Relaxed crystal structures

ZnTiN2 (P21), relaxed in r2SCAN+rVV10:
{"group": "P2_1", "cell": {"a": 6.463, "b": 5.209, "c": 5.663, "beta": 89.02}, "sites": [["Ti", "2a", 0.0013, -0.0054, 0.8314], ["Zn", "2a", 0.4997, 0.0111, 0.8423], ["Ti", "2a", 0.2551, 0, 0.3323], ["Zn", "2a", 0.747, 0.0036, 0.3387], ["N", "2a", 0.9872, 0.3706, 0.8434], ["N", "2a", 0.5066, 0.3964, 0.8201], ["N", "2a", 0.2359, 0.3719, 0.3216], ["N", "2a", 0.7583, 0.3952, 0.3396]]}

ZnTiN2 (Pmc21), relaxed in r2SCAN+rVV10:
{"group": "Pmc2_1", "cell": {"a": 3.284, "b": 11.348, "c": 5.112}, "sites": [["Zn", "2a", 0, 0.0844, 0], ["Zn", "2b", 0.5, 0.3303, -0.0077], ["Ti", "2a", 0, 0.5843, -0.0023], ["Ti", "2b", 0.5, 0.8373, 0.0086], ["N", "2a", 0, 0.0897, 0.3981], ["N", "2b", 0.5, 0.3354, 0.3976], ["N", "2a", 0, 0.5727, 0.3716], ["N", "2b", 0.5, 0.8323, 0.3691]]}

ZnTiN2 (Cc), relaxed in r2SCAN+rVV10:
{"group": "Cc", "cell": {"a": 6.456, "b": 11.341, "c": 5.203, "beta": 90.83}, "sites": [["Ti", "4a", 0, 0.084, 0], ["Zn", "4a", 0.5021, 0.0798, 0.0183], ["Ti", "4a", 0.2466, 0.3326, 0.0046], ["Zn", "4a", 0.7567, 0.3323, 0.0101], ["N", "4a", 0.9934, 0.0799, 0.3774], ["N", "4a", 0.5125, 0.088, 0.4041], ["N", "4a", 0.2618, 0.3373, 0.3776], ["N", "4a", 0.7392, 0.3323, 0.4003]]}

ZnTiN2 (Cm), relaxed in r2SCAN+rVV10:
{"group": "Cm", "cell": {"a": 11.263, "b": 6.592, "c": 5.126, "beta": 90.19}, "sites": [["Zn", "2a", 0.0833, 0, 0], ["Ti", "2a", 0.0829, 0.5, -0.0082], ["Ti", "4b", 0.3297, 0.2495, -0.0164], ["Ti", "2a", 0.9168, 0, 0.4752], ["Zn", "2a", 0.9178, 0.5, 0.4724], ["Zn", "4b", 0.1631, 0.2504, 0.4853], ["N", "2a", 0.0749, 0, 0.3901], ["N", "2a", 0.0841, 0.5, 0.3478], ["N", "4b", 0.336, 0.2582, 0.3523], ["N", "2a", 0.907, 0, 0.865], ["N", "2a", 0.912, 0.5, 0.8749], ["N", "4b", 0.1679, 0.2566, 0.8852]]}

ZnTiN2 (Pm), relaxed in r2SCAN+rVV10:
{"group": "Pm", "cell": {"a": 5.649, "b": 9.793, "c": 5.186, "beta": 90.19}, "sites": [["Zn", "1a", 0.0833, 0, 0], ["Zn", "1a", 0.4047, 0, 0.4831], ["Zn", "2c", 0.9191, 0.1612, 0.4844], ["Zn", "1b", 0.5794, 0.5, -0.0139], ["Zn", "1b", 0.9151, 0.5, 0.4848], ["Ti", "2c", 0.5833, 0.1658, -0.0157], ["Ti", "2c", 0.0761, 0.3334, -0.0157], ["Ti", "2c", 0.4135, 0.333, 0.4756], ["N", "1a", 0.0796, 0, 0.3744], ["N", "2c", 0.5762, 0.178, 0.3512], ["N", "2c", 0.0967, 0.3362, 0.3513], ["N", "1b", 0.5705, 0.5, 0.379], ["N", "1a", 0.438, 0, 0.8764], ["N", "2c", 0.9051, 0.1769, 0.878], ["N", "2c", 0.4035, 0.326, 0.8565], ["N", "1b", 0.9224, 0.5, 0.8788]]}

Zn3Ti2GeN6 (Cm), relaxed in r2SCAN:
{"group": "Cm", "cell": {"a": 5.606, "b": 9.78, "c": 5.175, "beta": 90.2}, "sites": [["Zn", "2a", 0.0833, 0, 0], ["Ti", "4b", 0.5853, 0.1668, 0.9924], ["Ge", "2a", 0.4113, 0, 0.4839], ["Zn", "4b", 0.9206, 0.1653, 0.4879], ["N", "2a", 0.1011, 0, 0.3854], ["N", "4b", 0.5714, 0.1542, 0.3606], ["N", "2a", 0.4346, 0, 0.8509], ["N", "4b", 0.9114, 0.1753, 0.8852]]}

ZnTiN2 (P21), relaxed in r2SCAN+rVV10:
{"group": "P2_1", "cell": {"a": 6.45, "b": 5.214, "c": 8.698, "beta": 102.13}, "sites": [["Ti", "2a", 0.2839, 0, 0.6128], ["Ti", "2a", 0.1157, 0.9941, 0.9462], ["Ti", "2a", 0.9442, 0.9947, 0.2786], ["Zn", "2a", 0.7759, 0.0047, 0.607], ["Zn", "2a", 0.6037, 0.0142, 0.9385], ["Zn", "2a", 0.4412, 0.014, 0.2751], ["N", "2a", 0.2666, 0.3717, 0.6194], ["N", "2a", 0.0981, 0.3726, 0.9389], ["N", "2a", 0.9293, 0.3699, 0.2714], ["N", "2a", 0.7859, 0.3961, 0.6056], ["N", "2a", 0.6227, 0.4008, 0.9496], ["N", "2a", 0.4495, 0.3987, 0.286]]}

ZnTiN2 (P21), relaxed in r2SCAN+rVV10:
{"group": "P2_1", "cell": {"a": 6.442, "b": 5.216, "c": 11.891, "beta": 107.39}, "sites": [["Ti", "2a", 0.2984, 0, 0.5847], ["Ti", "2a", 0.1742, 0.9933, 0.835], ["Ti", "2a", 0.0433, 0.9934, 0.0842], ["Ti", "2a", 0.9154, 0.9944, 0.3338], ["Zn", "2a", 0.7902, 0.0046, 0.5801], ["Zn", "2a", 0.6619, 0.0148, 0.8285], ["Zn", "2a", 0.5317, 0.0163, 0.0813], ["Zn", "2a", 0.4118, 0.0143, 0.3318], ["N", "2a", 0.282, 0.3717, 0.5895], ["N", "2a", 0.1554, 0.3716, 0.8293], ["N", "2a", 0.0263, 0.3715, 0.0797], ["N", "2a", 0.8992, 0.3696, 0.3281], ["N", "2a", 0.7997, 0.3958, 0.579], ["N", "2a", 0.6817, 0.4013, 0.8365], ["N", "2a", 0.549, 0.4024, 0.0868], ["N", "2a", 0.4217, 0.3988, 0.3398]]}

ZnTiN2 (P3m1), relaxed in r2SCAN+rVV10:
{"group": "P3m1", "cell": {"a": 3.058, "c": 5.19}, "sites": [["Ti", "1a", 0, 0, 0], ["N", "1b", "1/3", "2/3", 0.2462], ["Zn", "1c", "2/3", "1/3", 0.4512], ["N", "1c", "2/3", "1/3", 0.8218]]}
